Relaxed surfaces of Mg3MnNi5 (P-3m1)

Miller indices refer to the conventional cell with roughly a = 4.8 Å, c = 11.8 Å. A slab's termination, or an adsorbate's site, needn't be the most stable one. Unless it was free, the lattice is the bulk crystal's, which may come from another functional.

A (0001) slab (12 Mg, 4 Mn and 20 Ni atoms, net moment 0.3 μB), relaxed in r2SCAN with the first 22 atoms held:
36
Lattice="4.8776 0 0 -2.4388 4.2241 0 0 0 37.1377" pbc="T T F"
Ni 0 1.396 12.496
Ni -1.23 3.526 12.496
Ni 1.23 3.526 12.496
Mg 2.439 1.408 13.964
Ni 0 0 14.43
Mg 0 2.816 14.896
Ni 1.209 0.698 16.364
Ni 3.668 0.698 16.364
Ni 2.439 2.828 16.364
Mg 0 2.816 17.797
Mn 2.439 1.408 18.305
Mg 0 0 18.833
Ni 2.439 0 20.266
Ni -1.219 2.112 20.266
Ni 1.219 2.112 20.266
Mg 0 0 21.7
Mn 0 2.816 22.227
Mg 2.439 1.408 22.736
Ni 0 1.396 24.169
Ni -1.23 3.526 24.169
Ni 1.23 3.526 24.169
Mg 2.439 1.408 25.636
Mg 0 0 7.385
Ni 2.439 0.023 8.619
Ni 1.239 2.1 8.619
Ni 3.638 2.1 8.619
Mg 0 0 10.127
Mn 0 2.816 10.524
Mg 2.439 1.408 11.06
Ni 0 0 26.114
Mg 0 2.816 26.506
Ni 1.212 0.7 28.053
Ni 3.665 0.7 28.053
Ni 2.439 2.824 28.053
Mg 0 2.816 29.294
Mn 2.439 1.408 30.007

A (0001) slab (24 Mg, 8 Mn and 40 Ni atoms, net moment 3.1 μB), relaxed in r2SCAN with the first 46 atoms held:
72
Lattice="4.8776 0 0 0 8.4482 0 0 0 37.6653" pbc="T T F"
Mg 2.439 1.408 11.591
Mg 0 5.632 11.591
Ni 0 1.396 13.024
Ni 1.23 3.526 13.024
Ni 3.648 3.526 13.024
Ni 2.439 5.62 13.024
Ni 1.209 7.75 13.024
Ni 3.668 7.75 13.024
Mg 2.439 1.408 14.491
Mg 0 5.632 14.491
Ni 0 0 14.957
Ni 2.439 4.224 14.957
Mg 0 2.816 15.424
Mg 2.439 7.04 15.424
Ni 1.209 0.698 16.891
Ni 3.668 0.698 16.891
Ni 2.439 2.828 16.891
Ni 1.23 4.922 16.891
Ni 3.648 4.922 16.891
Ni 0 7.052 16.891
Mg 0 2.816 18.324
Mg 2.439 7.04 18.324
Mn 2.439 1.408 18.833
Mn 0 5.632 18.833
Mg 0 0 19.36
Mg 2.439 4.224 19.36
Ni 2.439 0 20.794
Ni 1.219 2.112 20.794
Ni 3.658 2.112 20.794
Ni 0 4.224 20.794
Ni 1.219 6.336 20.794
Ni 3.658 6.336 20.794
Mg 0 0 22.227
Mg 2.439 4.224 22.227
Mn 0 2.816 22.755
Mn 2.439 7.04 22.755
Mg 2.439 1.408 23.263
Mg 0 5.632 23.263
Ni 0 1.396 24.696
Ni 1.23 3.526 24.696
Ni 3.648 3.526 24.696
Ni 2.439 5.62 24.696
Ni 1.209 7.75 24.696
Ni 3.668 7.75 24.696
Mg 2.439 1.408 26.164
Mg 0 5.632 26.164
Mn 0 5.662 7.116
Mg 2.439 4.112 7.839
Mg 0 0.083 7.891
Ni 0 4.191 9.03
Ni 1.225 6.346 9.068
Ni 3.653 6.346 9.068
Ni 2.439 0.032 9.191
Ni 1.247 2.086 9.191
Ni 3.631 2.086 9.191
Mg 2.439 4.232 10.613
Mg 0 8.442 10.642
Mn 0 2.816 11.061
Mn 2.439 7.043 11.059
Ni 2.439 4.22 26.649
Ni 0 0.001 26.654
Mg 0 2.803 27.049
Mg 2.439 7.052 27.026
Ni 1.202 4.953 28.506
Ni 3.675 4.953 28.506
Ni 0 7.011 28.513
Ni 1.206 0.681 28.618
Ni 3.672 0.681 28.618
Ni 2.439 2.866 28.652
Mg 2.439 6.951 29.812
Mg 0 2.941 29.85
Mn 2.439 1.384 30.545
